Relaxed point defects in CuLa3SiS7 (P63)

Each is one defect in a periodic cell, named by the atoms that it adds and removes. Nearby atoms may have rearranged, and its site needn't be the most stable one. Unless it was free, the lattice is the bulk crystal's, which may come from another functional.

One S vacancy (Cu4La12S27Si4, charge +2), loosely relaxed in r2SCAN+rVV10:
47
Lattice="10.3086 0 0 5.1543 8.9275 0 0 0 11.6408" pbc="T T T"
S 4.841 1.037 1.438
S 3.629 4.225 1.421
S 7.022 3.707 1.533
S 10.179 5.91 1.505
Si 5.143 2.986 2.251
La 12.986 6.843 2.545
La 9.755 3.122 2.708
La 8.164 7.882 2.676
S 8.212 0.746 2.806
S 1.709 1.459 2.812
S 5.549 6.691 2.86
Cu 5.156 8.901 2.908
S 11.911 4.699 4.337
S 10.644 7.945 4.274
S 5.094 2.978 4.357
Si 11.411 6.395 5.462
La 7.173 1.199 5.607
S 7.204 8.013 5.649
La 2.472 2.033 5.679
S 9.862 2.195 5.666
La 5.511 5.673 5.701
Cu 15.448 8.92 5.708
S 13.459 7.372 5.791
S 6.981 3.706 7.213
S 10.416 5.986 7.238
S 4.816 1.017 7.26
S 3.547 4.192 7.359
Si 5.145 2.97 8.071
La 8.184 7.788 8.53
Cu 10.264 0 8.637
S 8.158 0.779 8.602
S 1.695 1.419 8.594
La 9.756 3.161 8.564
S 5.501 6.724 8.597
La 12.932 6.852 8.745
S 8.427 5.232 10.116
S 5.194 2.971 10.165
S 11.79 4.69 10.289
S 10.563 7.896 10.251
Si 10.225 5.934 11.027
La 7.262 1.147 11.448
La 2.501 2.075 11.425
La 5.743 5.729 11.463
S 13.774 7.496 11.519
S 7.28 8.155 11.526
S 9.927 2.195 11.558
Cu 5.186 8.925 11.603

One S vacancy (Cu4La12S27Si4, charge +1, atomic moments summing to 0.5 μB), loosely relaxed in r2SCAN+rVV10:
47
Lattice="10.3086 0 0 5.1543 8.9275 0 0 0 11.6408" pbc="T T T"
S 4.838 1.043 1.437
S 3.63 4.23 1.422
S 7.025 3.714 1.516
S 10.191 5.921 1.505
Si 5.15 2.993 2.249
La 12.978 6.839 2.608
La 9.76 3.135 2.739
La 8.178 7.866 2.703
S 8.2 0.748 2.793
S 1.705 1.445 2.801
S 5.549 6.698 2.859
Cu 5.146 8.901 2.902
S 11.868 4.64 4.31
S 10.625 7.919 4.31
S 5.123 2.993 4.351
Si 11.361 6.322 5.483
La 7.219 1.16 5.615
La 2.488 2.04 5.659
S 9.885 2.189 5.676
La 5.514 5.732 5.702
S 7.273 8.058 5.655
Cu 5.19 8.916 5.72
S 13.497 7.399 5.755
S 6.984 3.717 7.199
S 4.825 1.024 7.255
S 3.549 4.203 7.346
S 10.307 5.935 7.252
Si 5.151 2.981 8.055
La 9.753 3.171 8.541
La 8.179 7.785 8.515
Cu 10.26 0.002 8.634
S 8.155 0.779 8.615
S 1.695 1.421 8.609
S 5.487 6.725 8.622
La 12.904 6.852 8.679
S 8.425 5.233 10.135
S 5.196 2.979 10.156
S 10.565 7.899 10.238
S 11.791 4.697 10.28
Si 10.228 5.939 11.028
La 2.493 2.072 11.439
La 7.267 1.145 11.462
S 9.925 2.2 11.55
La 5.742 5.74 11.471
S 13.762 7.491 11.519
S 7.277 8.158 11.522
Cu 5.177 8.926 11.602

One La vacancy (Cu4La11S28Si4, charge -3), loosely relaxed in r2SCAN+rVV10:
47
Lattice="10.3086 0 0 5.1543 8.9275 0 0 0 11.6408" pbc="T T T"
S 4.796 1.043 1.421
S 7.005 3.654 1.42
S 10.341 6.116 1.432
S 3.61 4.245 1.451
Si 5.17 2.994 2.198
S 8.135 0.694 2.767
S 1.742 1.398 2.848
S 5.532 6.722 2.82
La 12.95 6.844 2.768
La 8.192 7.788 2.769
Cu 10.271 0.044 2.875
S 5.151 2.996 4.308
S 8.462 5.189 4.299
S 10.616 7.875 4.376
S 11.911 4.742 4.455
Si 10.27 5.883 5.126
La 7.344 1.194 5.499
La 2.44 2.109 5.555
La 5.772 5.748 5.605
S 13.779 7.512 5.753
S 7.287 8.163 5.772
Cu 0.034 0.009 5.873
S 9.955 2.203 5.872
S 4.867 1.043 7.168
S 7.015 3.676 7.268
S 3.647 4.226 7.261
S 10.266 5.937 7.254
Si 5.161 2.958 8.055
La 12.985 6.848 8.538
S 8.176 0.739 8.628
La 9.758 3.151 8.633
S 5.562 6.721 8.638
La 8.212 7.835 8.559
Cu 0.006 0.011 8.722
S 1.76 1.451 8.682
S 10.652 7.93 10.09
S 5.143 2.938 10.152
S 11.836 4.721 10.212
S 8.483 5.292 10.199
Si 10.328 6.015 11.008
La 7.273 1.091 11.533
S 9.863 2.161 11.457
La 5.732 5.709 11.498
S 13.752 7.425 11.515
La 2.347 2.102 11.597
S 7.256 8.153 11.552
Cu 15.446 8.901 11.559

One La vacancy (Cu4La11S28Si4, charge -2, atomic moments summing to 0.8 μB), relaxed in r2SCAN+rVV10:
47
Lattice="10.3086 0 0 5.1543 8.9275 0 0 0 11.6408" pbc="T T T"
S 4.818 1.036 1.446
S 7.006 3.668 1.444
S 10.322 6.067 1.425
S 3.62 4.247 1.456
Si 5.174 2.997 2.217
Cu 10.296 0.164 2.844
S 8.135 0.652 2.771
S 1.749 1.428 2.828
S 5.516 6.843 2.806
La 12.901 6.788 2.755
La 8.263 7.76 2.771
S 5.15 3 4.326
S 8.434 5.195 4.29
S 11.889 4.709 4.447
S 10.626 7.859 4.388
Si 10.255 5.862 5.124
La 7.342 1.189 5.557
La 2.436 2.12 5.62
La 5.766 5.755 5.637
S 13.778 7.5 5.746
S 7.294 8.17 5.745
S 9.948 2.189 5.864
Cu 5.188 8.925 5.882
S 4.864 1.041 7.189
S 10.255 5.925 7.248
S 7.015 3.681 7.278
S 3.648 4.235 7.278
Si 5.163 2.962 8.064
La 12.979 6.845 8.533
S 8.175 0.739 8.63
La 9.751 3.155 8.617
S 5.567 6.722 8.628
La 8.219 7.827 8.553
Cu 0.005 0.008 8.714
S 1.758 1.447 8.669
S 10.648 7.927 10.099
S 5.144 2.937 10.162
S 11.83 4.716 10.206
S 8.469 5.284 10.188
Si 10.315 6.004 10.995
La 7.277 1.103 11.505
S 9.877 2.153 11.457
La 5.722 5.709 11.478
S 13.753 7.435 11.512
Cu 5.151 8.899 11.526
La 2.376 2.102 11.558
S 7.27 8.149 11.563

One Cu vacancy (Cu3La12S28Si4, charge -1), loosely relaxed in r2SCAN+rVV10:
47
Lattice="10.3086 0 0 5.1543 8.9275 0 0 0 11.6408" pbc="T T T"
S 4.856 1.03 1.424
S 6.993 3.692 1.424
S 10.31 5.947 1.427
S 3.614 4.214 1.453
Si 5.158 2.978 2.237
La 9.738 3.188 2.707
La 12.987 6.842 2.697
La 8.206 7.812 2.683
S 8.188 0.767 2.813
S 1.711 1.449 2.82
S 5.546 6.735 2.827
Cu 10.295 0.01 2.913
S 5.164 2.975 4.344
S 8.457 5.257 4.339
S 10.631 7.897 4.324
S 11.839 4.696 4.365
Si 10.304 5.952 5.15
La 7.27 1.106 5.64
La 2.47 2.078 5.654
La 5.723 5.754 5.659
S 7.281 8.164 5.745
S 9.914 2.204 5.751
S 13.754 7.477 5.751
Cu 5.168 8.924 5.807
S 10.301 5.953 7.249
S 4.832 1.034 7.251
S 7 3.669 7.262
S 3.631 4.23 7.287
Si 5.157 2.974 8.096
S 8.19 0.76 8.641
La 9.731 3.178 8.618
La 12.99 6.842 8.602
La 8.208 7.821 8.599
Cu 10.298 0.006 8.7
S 1.708 1.449 8.651
S 5.554 6.731 8.657
S 10.654 7.897 10.146
S 5.162 2.969 10.186
S 11.818 4.675 10.162
S 8.449 5.273 10.155
Si 10.305 5.951 10.963
La 7.346 1.085 11.479
La 2.412 2.016 11.494
La 5.705 5.853 11.505
S 7.391 8.14 11.55
S 9.895 2.293 11.575
S 13.665 7.408 11.561

One Si vacancy (Cu4La12S28Si3, charge -4), loosely relaxed in r2SCAN+rVV10:
47
Lattice="10.3086 0 0 5.1543 8.9275 0 0 0 11.6408" pbc="T T T"
S 4.832 1.035 1.35
S 6.986 3.672 1.361
S 3.619 4.219 1.386
S 10.304 5.95 1.464
Si 5.15 2.973 2.174
S 8.225 0.851 2.767
S 1.755 1.365 2.785
S 5.45 6.73 2.79
Cu 10.288 0.011 2.856
La 12.813 6.838 2.94
La 8.298 7.655 2.947
La 9.825 3.339 2.966
S 5.154 2.965 4.273
S 12.045 4.561 4.338
S 8.212 5.136 4.304
S 10.651 8.15 4.294
La 7.205 1.101 5.524
La 2.5 2.133 5.531
La 5.746 5.691 5.533
S 9.925 2.188 5.758
S 13.754 7.494 5.764
S 7.268 8.145 5.757
Cu 5.17 8.918 5.801
S 4.825 1.035 7.229
S 6.997 3.667 7.236
S 3.627 4.225 7.276
S 10.309 5.939 7.375
Si 5.156 2.971 8.047
La 9.84 3.312 8.509
La 12.831 6.853 8.501
La 8.267 7.642 8.483
S 8.181 0.792 8.634
S 1.735 1.423 8.644
Cu 10.29 0.008 8.719
S 5.513 6.715 8.651
S 5.166 2.966 10.142
S 10.594 7.924 10.236
S 11.878 4.709 10.283
S 8.447 5.203 10.259
Si 10.303 5.95 10.999
La 7.302 1.135 11.464
La 2.473 2.022 11.475
La 5.679 5.77 11.488
S 9.947 2.215 11.578
S 13.718 7.494 11.58
S 7.274 8.121 11.574
Cu 5.164 8.919 11.626

One Si vacancy (Cu4La12S28Si3, charge -3, atomic moments summing to 0.7 μB), relaxed in r2SCAN+rVV10:
47
Lattice="10.3086 0 0 5.1543 8.9275 0 0 0 11.6408" pbc="T T T"
S 4.827 1.033 1.356
S 6.973 3.658 1.373
S 3.603 4.23 1.429
S 10.308 5.952 1.469
Si 5.136 2.967 2.194
S 8.251 0.82 2.772
S 1.775 1.414 2.806
S 5.478 6.756 2.809
Cu 0.036 0.037 2.863
La 9.761 3.316 2.901
La 12.831 6.887 2.904
La 8.319 7.69 2.925
S 5.135 2.968 4.294
S 11.986 4.544 4.31
S 8.199 5.146 4.266
S 10.668 8.128 4.297
La 7.2 1.099 5.551
La 2.498 2.085 5.6
La 5.738 5.7 5.577
S 9.924 2.187 5.726
S 13.756 7.487 5.741
S 7.271 8.137 5.745
Cu 5.171 8.918 5.802
S 4.828 1.029 7.245
S 6.998 3.669 7.242
S 3.617 4.221 7.278
S 10.326 5.917 7.339
Si 5.155 2.975 8.05
La 9.84 3.306 8.507
La 12.834 6.845 8.498
La 8.275 7.635 8.475
S 8.185 0.789 8.63
S 1.735 1.416 8.648
Cu 10.292 0.001 8.716
S 5.515 6.711 8.655
S 5.162 2.977 10.148
S 10.596 7.918 10.23
S 11.878 4.706 10.283
S 8.45 5.204 10.257
Si 10.306 5.948 11.003
La 7.293 1.134 11.445
La 2.475 2.03 11.466
La 5.68 5.777 11.489
S 9.94 2.216 11.575
S 13.722 7.498 11.58
S 7.274 8.129 11.575
Cu 5.165 8.925 11.624

One interstitial S atom (Cu4La12S29Si4, charge -2), loosely relaxed in r2SCAN+rVV10:
49
Lattice="10.3086 0 0 5.1543 8.9275 0 0 0 11.6408" pbc="T T T"
S 3.799 4.293 0.994
S 7.062 3.658 1.148
S 10.326 5.888 1.407
S 4.84 1.157 1.576
Si 5.281 3.142 2.354
S 8.237 0.45 2.693
La 13.132 6.478 2.732
S 5.718 6.665 2.668
La 8.27 7.89 2.697
Cu 5.224 8.837 2.706
S 1.65 1.486 2.78
La 9.448 3.077 2.861
S 3.969 3.924 3.918
S 6.696 2.96 4.086
S 8.455 5.406 4.317
S 10.715 7.932 4.256
S 11.593 4.661 4.433
Si 10.249 6.076 5.169
La 5.808 5.497 5.508
La 2.418 2.099 5.603
La 7.36 0.867 5.707
S 13.84 7.276 5.689
S 7.325 8.16 5.673
S 9.907 2.086 5.766
Cu 5.199 8.794 5.781
S 4.813 0.999 7.069
S 7.058 3.589 7.332
S 3.667 4.157 7.327
S 10.299 6.018 7.266
Si 5.192 2.862 8.038
S 5.623 6.687 8.544
La 13.06 6.76 8.548
La 8.234 7.84 8.496
S 8.204 0.665 8.639
S 1.715 1.441 8.616
La 9.713 3.111 8.588
Cu 5.179 8.88 8.665
S 5.183 2.736 10.11
S 11.817 4.648 10.123
S 8.505 5.274 10.086
S 10.667 7.872 10.141
Si 10.332 5.929 10.958
La 5.842 5.752 11.334
S 13.821 7.4 11.437
La 7.247 0.974 11.536
La 2.472 2.1 11.496
S 9.877 2.172 11.522
S 7.352 8.198 11.469
Cu 5.202 8.902 11.523

One interstitial S atom (Cu4La12S29Si4, charge -1, atomic moments summing to 0.7 μB), loosely relaxed in r2SCAN+rVV10:
49
Lattice="10.3086 0 0 5.1543 8.9275 0 0 0 11.6408" pbc="T T T"
S 3.746 4.292 1.079
S 7.05 3.67 1.157
S 10.329 5.902 1.405
S 4.83 1.122 1.519
Si 5.24 3.101 2.263
S 8.238 0.536 2.711
La 13.129 6.603 2.721
S 5.699 6.683 2.711
La 8.275 7.869 2.693
Cu 5.22 8.863 2.744
S 1.672 1.488 2.775
La 9.518 3.097 2.817
S 4.103 3.794 4.025
S 6.542 2.901 4.082
S 8.495 5.368 4.317
S 10.726 7.92 4.258
S 11.684 4.635 4.353
Si 10.312 6.035 5.139
La 5.847 5.59 5.575
La 2.391 2.061 5.65
S 9.884 2.099 5.747
S 13.84 7.28 5.679
S 7.318 8.149 5.674
Cu 5.189 8.81 5.749
La 7.346 0.853 5.756
S 4.802 0.995 7.105
S 10.34 5.979 7.235
S 7.047 3.577 7.305
S 3.657 4.173 7.3
Si 5.173 2.881 8.035
S 5.622 6.682 8.545
La 8.244 7.826 8.505
S 8.204 0.665 8.639
S 1.709 1.432 8.609
La 9.714 3.118 8.582
La 13.055 6.753 8.557
Cu 5.176 8.875 8.658
S 5.168 2.797 10.113
S 11.819 4.646 10.131
S 8.498 5.271 10.088
S 10.669 7.87 10.131
Si 10.329 5.929 10.955
La 5.81 5.753 11.333
La 7.248 1.004 11.493
La 2.462 2.094 11.47
S 9.88 2.177 11.521
S 13.807 7.419 11.465
S 7.339 8.186 11.477
Cu 5.198 8.905 11.534

One interstitial La atom (Cu4La13S28Si4, charge +3), loosely relaxed in r2SCAN+rVV10:
49
Lattice="10.3086 0 0 5.1543 8.9275 0 0 0 11.6408" pbc="T T T"
S 4.856 1.042 1.417
S 3.694 4.248 1.439
S 10.023 5.945 1.422
La 0.08 0.137 1.5
S 7.053 3.642 1.52
Si 5.181 2.955 2.305
La 12.638 6.679 2.384
S 8.089 0.77 2.903
S 1.885 1.681 2.866
La 9.725 3.342 2.903
S 5.515 6.659 2.928
La 8.321 7.925 2.917
Cu 14.439 8.113 3.978
S 10.762 7.942 4.344
S 5.181 3.019 4.39
S 11.904 4.79 4.38
S 8.494 5.367 4.446
Si 10.377 6.034 5.21
La 7.264 1.223 5.727
La 2.544 2.196 5.69
S 9.938 2.34 5.73
La 5.722 5.78 5.713
S 7.351 8.243 5.709
Cu 0.156 0.181 5.886
S 13.844 7.632 5.986
S 4.84 1.106 7.271
S 7.027 3.768 7.287
S 3.629 4.323 7.34
S 10.386 6.037 7.297
Si 5.177 3.056 8.045
Cu 10.226 0.158 8.328
La 8.268 7.881 8.493
S 8.134 0.879 8.634
S 1.711 1.498 8.628
La 9.784 3.279 8.552
La 12.968 6.905 8.625
S 5.579 6.786 8.656
S 8.418 5.318 10.082
S 5.168 3.006 10.159
S 10.64 7.948 10.215
S 11.826 4.776 10.27
Cu 5.517 8.23 10.441
Si 10.228 5.995 10.953
La 7.215 1.245 11.357
La 2.564 2.197 11.391
S 13.839 7.521 11.448
La 5.815 5.55 11.483
S 9.897 2.375 11.575
S 7.429 8.204 11.568

One interstitial La atom (Cu4La13S28Si4, charge +2, atomic moments summing to 0.5 μB), relaxed in r2SCAN+rVV10:
49
Lattice="10.3086 0 0 5.1543 8.9275 0 0 0 11.6408" pbc="T T T"
S 4.86 1.046 1.418
S 3.689 4.251 1.45
S 10.013 5.961 1.414
La 0.081 0.131 1.48
S 7.057 3.637 1.52
Si 5.186 2.96 2.298
La 12.599 6.681 2.403
S 8.065 0.746 2.901
S 1.906 1.673 2.878
La 9.787 3.309 2.856
S 5.51 6.649 2.922
La 8.304 7.936 2.904
Cu 14.448 8.114 3.968
S 5.188 3.02 4.388
S 11.902 4.793 4.401
S 8.485 5.348 4.433
S 10.736 7.946 4.365
Si 10.355 6.025 5.208
La 7.263 1.219 5.716
La 2.546 2.199 5.672
S 9.941 2.323 5.742
La 5.727 5.774 5.699
S 7.344 8.241 5.727
Cu 0.144 0.163 5.893
S 13.826 7.614 5.977
S 4.843 1.106 7.267
S 7.025 3.761 7.287
S 3.639 4.323 7.339
S 10.371 6.034 7.299
Si 5.177 3.052 8.06
Cu 10.251 0.184 8.337
La 8.268 7.896 8.515
S 8.149 0.872 8.637
S 1.731 1.529 8.626
La 9.773 3.283 8.569
S 5.586 6.8 8.643
La 12.977 6.898 8.642
S 8.409 5.333 10.078
S 5.181 3.006 10.167
S 10.641 7.959 10.198
S 11.816 4.785 10.266
Cu 5.51 8.221 10.439
Si 10.219 6.011 10.95
La 7.238 1.212 11.382
La 2.575 2.21 11.397
S 13.816 7.499 11.447
La 5.796 5.575 11.507
S 7.456 8.225 11.539
S 9.91 2.397 11.57

One interstitial Cu atom (Cu5La12S28Si4, charge +1), relaxed in r2SCAN+rVV10:
49
Lattice="10.3086 0 0 5.1543 8.9275 0 0 0 11.6408" pbc="T T T"
S 4.785 1.086 1.237
S 7.015 3.709 1.382
S 3.592 4.272 1.424
S 10.329 6.007 1.421
Si 5.151 3.048 2.138
La 9.795 3.222 2.701
La 13.01 6.845 2.722
La 8.19 7.795 2.7
S 8.221 0.81 2.806
S 1.723 1.447 2.787
S 5.553 6.711 2.807
Cu 5.179 8.916 2.896
Cu 5.991 0.68 3.045
S 5.212 2.786 4.236
S 11.868 4.704 4.333
S 8.469 5.238 4.318
S 10.581 7.931 4.438
Si 10.314 5.9 5.14
La 2.507 2.074 5.619
La 5.747 5.76 5.642
S 9.965 2.226 5.718
S 13.775 7.493 5.693
S 7.297 8.16 5.69
Cu 0.041 0.007 5.763
La 7.361 1.141 5.767
S 4.859 1.063 7.229
S 7.027 3.711 7.25
S 3.642 4.257 7.211
S 10.328 5.951 7.229
Si 5.164 3.015 8.035
La 13.008 6.859 8.527
La 8.228 7.83 8.525
S 8.238 0.784 8.615
S 1.748 1.479 8.594
La 9.784 3.227 8.551
S 5.568 6.743 8.597
Cu 0.038 0.025 8.682
S 5.15 3.022 10.131
S 10.654 7.928 10.112
S 11.858 4.735 10.177
S 8.477 5.285 10.155
Si 10.32 5.995 10.953
La 7.286 1.149 11.366
La 2.433 2.118 11.39
La 5.72 5.783 11.421
S 9.913 2.247 11.521
S 13.754 7.519 11.537
S 7.271 8.194 11.511
Cu 10.32 0.037 11.577

One interstitial Si atom (Cu4La12S28Si5, charge +4), loosely relaxed in r2SCAN+rVV10:
49
Lattice="10.3086 0 0 5.1543 8.9275 0 0 0 11.6408" pbc="T T T"
S 7.292 8.259 0
S 10.094 1.865 0.161
Si 0.637 0.133 1.354
S 4.801 1.065 1.452
S 7.036 3.71 1.454
S 3.679 4.278 1.523
S 10.308 5.909 1.466
Si 5.202 2.999 2.297
S 5.577 7.089 2.524
S 1.728 1.413 2.742
La 12.904 6.825 2.739
S 8.015 0.824 2.818
La 9.676 3.255 2.832
La 8.437 7.746 2.838
Cu 9.989 0.126 3.502
S 5.187 2.995 4.387
S 11.862 4.664 4.382
S 8.463 5.265 4.423
S 10.712 7.877 4.427
Si 10.354 5.918 5.206
La 7.273 1.127 5.662
La 2.563 2.104 5.723
S 9.965 2.182 5.687
La 5.739 5.726 5.708
S 13.825 7.482 5.677
S 7.336 8.163 5.671
Cu 5.235 8.913 5.905
S 4.892 1.018 7.282
S 7.063 3.688 7.257
S 3.676 4.242 7.349
S 10.349 5.939 7.295
Si 5.227 2.972 8.054
La 8.259 7.78 8.449
Cu 0.054 0.037 8.502
La 9.774 3.238 8.49
S 1.769 1.475 8.606
S 5.576 6.759 8.639
La 12.959 6.853 8.551
S 8.261 0.786 8.725
S 5.306 2.967 10.164
S 11.766 4.665 10.211
S 8.433 5.241 10.195
S 10.553 7.921 10.205
Cu 15.168 8.69 10.874
Si 10.262 5.96 10.996
La 2.72 2.248 11.312
La 5.712 5.642 11.417
La 7.182 1.072 11.496
S 13.606 7.289 11.49

One interstitial Si atom (Cu4La12S28Si5, charge +3, atomic moments summing to 0.7 μB), loosely relaxed in r2SCAN+rVV10:
49
Lattice="10.3086 0 0 5.1543 8.9275 0 0 0 11.6408" pbc="T T T"
S 7.318 8.274 0.014
Si 0.495 0.292 1.03
S 4.782 1.047 1.494
S 7.029 3.668 1.484
S 3.651 4.244 1.512
S 10.311 5.924 1.496
Si 5.175 2.987 2.318
S 1.675 1.422 2.697
S 8.144 0.78 2.841
La 12.972 6.806 2.801
La 9.705 3.242 2.856
S 5.593 6.655 2.879
La 8.302 7.721 2.864
Cu 15.357 8.832 3.175
S 5.182 2.963 4.406
S 11.878 4.66 4.422
S 10.683 7.881 4.407
S 8.488 5.245 4.458
Si 10.365 5.932 5.216
La 7.287 1.114 5.66
La 2.556 2.096 5.723
S 9.964 2.19 5.722
La 5.731 5.719 5.703
S 7.322 8.178 5.704
S 13.78 7.474 5.762
Cu 5.2 8.908 5.757
S 4.914 1.022 7.312
S 7.083 3.675 7.268
S 10.36 5.951 7.311
S 3.685 4.234 7.363
Si 5.247 2.981 8.075
Cu 0.121 0.038 8.341
La 9.79 3.24 8.531
La 8.262 7.778 8.49
S 1.797 1.495 8.588
La 12.976 6.841 8.582
S 8.278 0.781 8.747
S 5.581 6.764 8.698
S 5.33 3.034 10.188
S 11.8 4.7 10.221
S 8.449 5.263 10.231
S 10.583 7.931 10.224
Cu 14.808 8.88 10.582
Si 10.287 5.974 11.035
La 2.749 2.246 11.304
La 5.733 5.725 11.526
La 7.129 1.112 11.573
S 10.077 2.087 11.608
S 13.63 7.316 11.56

S in place of one La atom (Cu4La11S29Si4, charge +1), loosely relaxed in r2SCAN+rVV10:
48
Lattice="10.3086 0 0 5.1543 8.9275 0 0 0 11.6408" pbc="T T T"
S 4.623 1.07 1.5
S 6.93 3.68 1.465
S 3.53 4.277 1.468
S 10.388 6.003 1.454
Si 5.086 3.032 2.223
La 8.242 7.591 2.629
La 12.97 6.88 2.663
Cu 10.278 0.105 2.768
S 8.114 0.742 2.77
S 5.539 6.811 2.783
S 1.56 1.68 2.915
S 10.457 3.003 3.695
S 5.102 3 4.346
S 8.435 5.106 4.305
S 10.589 7.826 4.332
S 11.746 4.574 4.486
Si 10.103 5.962 5.211
La 7.19 1.101 5.508
S 9.981 2.103 5.626
La 5.746 5.7 5.642
S 13.707 7.401 5.638
Cu 5.172 8.82 5.617
S 7.312 8.133 5.661
La 2.677 1.983 5.79
S 7.042 3.656 7.24
S 4.907 0.986 7.294
S 3.669 4.218 7.306
S 10.265 5.938 7.283
Si 5.213 2.966 8.089
S 8.243 0.774 8.412
Cu 0.031 0.021 8.52
La 12.994 6.888 8.54
S 1.725 1.492 8.563
S 5.562 6.735 8.588
La 8.202 7.812 8.596
La 9.699 3.218 8.703
S 10.644 7.958 10.131
S 5.164 2.962 10.179
S 11.835 4.756 10.169
S 8.464 5.32 10.244
Si 10.334 6.027 11.009
La 2.377 2.181 11.418
Cu 10.282 0.039 11.501
S 9.848 2.213 11.453
La 5.685 5.739 11.479
S 13.737 7.507 11.485
S 7.235 8.227 11.543
La 7.223 1.157 11.554

S in place of one La atom (Cu4La11S29Si4, charge -1), loosely relaxed in r2SCAN+rVV10:
48
Lattice="10.3086 0 0 5.1543 8.9275 0 0 0 11.6408" pbc="T T T"
S 4.839 1.054 1.425
S 7.057 3.662 1.492
S 3.643 4.259 1.453
S 10.331 6.106 1.464
Si 5.185 3.001 2.211
La 12.984 6.853 2.729
La 8.204 7.848 2.674
Cu 0.05 0 2.802
S 8.242 0.68 2.761
S 1.767 1.426 2.819
S 5.588 6.7 2.81
S 8.858 3.081 3.946
S 5.141 2.99 4.328
S 10.617 7.885 4.345
S 11.965 4.721 4.417
S 8.535 5.162 4.545
Si 10.483 5.941 5.203
La 2.54 2.095 5.539
La 7.215 1.132 5.582
Cu 5.195 8.922 5.592
S 9.908 2.24 5.668
La 5.661 5.745 5.664
S 13.758 7.515 5.723
S 7.307 8.123 5.677
S 4.822 1.052 7.227
S 6.987 3.688 7.268
S 3.615 4.232 7.297
S 10.346 5.982 7.294
Si 5.144 2.985 8.093
S 1.662 1.5 8.482
Cu 10.276 0.03 8.575
S 8.156 0.777 8.551
S 5.567 6.751 8.611
La 12.997 6.864 8.588
La 8.198 7.871 8.556
La 9.702 3.207 8.671
S 10.644 7.952 10.113
S 5.138 2.96 10.187
S 11.822 4.738 10.234
S 8.471 5.331 10.207
Si 10.322 6.04 11.033
S 9.867 2.177 11.409
La 7.285 1.112 11.509
La 5.752 5.735 11.512
S 13.767 7.45 11.506
S 7.267 8.213 11.48
Cu 15.456 8.921 11.487
La 2.35 2.149 11.585

S in place of one La atom (Cu4La11S29Si4, charge -3), loosely relaxed in r2SCAN+rVV10:
48
Lattice="10.3086 0 0 5.1543 8.9275 0 0 0 11.6408" pbc="T T T"
S 6.871 3.651 1.245
S 4.772 1.033 1.391
S 3.537 4.261 1.398
S 10.319 6.112 1.44
Si 5.091 3.009 2.134
S 8.153 0.655 2.665
La 12.958 6.84 2.733
La 8.186 7.821 2.712
S 5.542 6.702 2.813
Cu 10.286 0.023 2.865
S 1.743 1.384 2.873
S 8.628 3.429 3.673
S 5.081 3.019 4.247
S 10.649 7.914 4.342
S 11.922 4.717 4.423
S 8.481 5.289 4.487
Si 10.46 5.97 5.192
La 7.477 1.368 5.406
La 2.511 2.046 5.572
La 5.677 5.73 5.602
S 13.775 7.544 5.724
S 7.356 8.07 5.742
Cu 5.264 8.856 5.922
S 10.125 2.111 6.098
S 4.947 1.043 7.122
S 7.033 3.73 7.251
S 3.639 4.218 7.256
S 10.375 5.983 7.296
Si 5.185 2.956 8.018
La 13 6.905 8.528
La 8.234 7.817 8.541
S 5.567 6.738 8.608
Cu 0.043 0.031 8.729
S 8.206 0.771 8.653
S 1.842 1.426 8.734
La 9.8 3.148 8.7
S 5.133 2.939 10.107
S 10.646 7.94 10.104
S 11.85 4.747 10.224
S 8.482 5.301 10.186
Si 10.319 6.02 11.012
La 5.675 5.717 11.435
La 7.258 1.114 11.485
S 9.865 2.181 11.486
S 13.733 7.44 11.491
S 7.23 8.136 11.538
La 2.335 2.085 11.591
Cu 15.428 8.914 11.551

S in place of one La atom (Cu4La11S29Si4, charge -5), loosely relaxed in r2SCAN+rVV10:
48
Lattice="10.3086 0 0 5.1543 8.9275 0 0 0 11.6408" pbc="T T T"
La 2.317 2.107 0.006
S 4.732 1.082 1.317
S 6.982 3.659 1.341
S 3.627 4.282 1.371
S 10.288 6.022 1.429
Si 5.159 3.003 2.124
S 7.635 0.343 2.373
La 12.927 6.708 2.745
S 5.502 6.909 2.83
La 8.224 7.809 2.752
S 1.956 1.4 2.879
Cu 10.118 0.353 2.991
S 9.262 2.425 3.446
S 5.156 3.07 4.233
S 8.396 5.314 4.342
S 10.635 7.86 4.362
S 11.842 4.703 4.479
Si 10.248 5.914 5.142
La 7.615 1.383 5.168
La 2.509 2.126 5.55
La 5.783 5.806 5.582
S 13.809 7.561 5.713
S 7.35 8.193 5.775
Cu 0.1 0.008 5.924
S 10.165 2.178 6.298
S 4.927 1.069 7.108
S 7.056 3.708 7.22
S 3.679 4.258 7.227
S 10.272 5.961 7.271
Si 5.21 2.973 7.99
La 13.004 6.896 8.484
La 8.236 7.873 8.529
S 8.201 0.733 8.643
S 5.598 6.742 8.601
Cu 0.048 0.033 8.734
S 1.848 1.437 8.83
La 9.772 3.144 8.78
S 5.147 2.985 10.088
S 10.645 7.919 10.094
S 11.839 4.744 10.217
S 8.463 5.338 10.182
Si 10.312 6.01 11.016
La 7.219 1.05 11.436
S 13.777 7.361 11.388
S 9.843 2.148 11.53
La 5.747 5.734 11.471
S 7.25 8.152 11.566
Cu 15.426 8.887 11.575
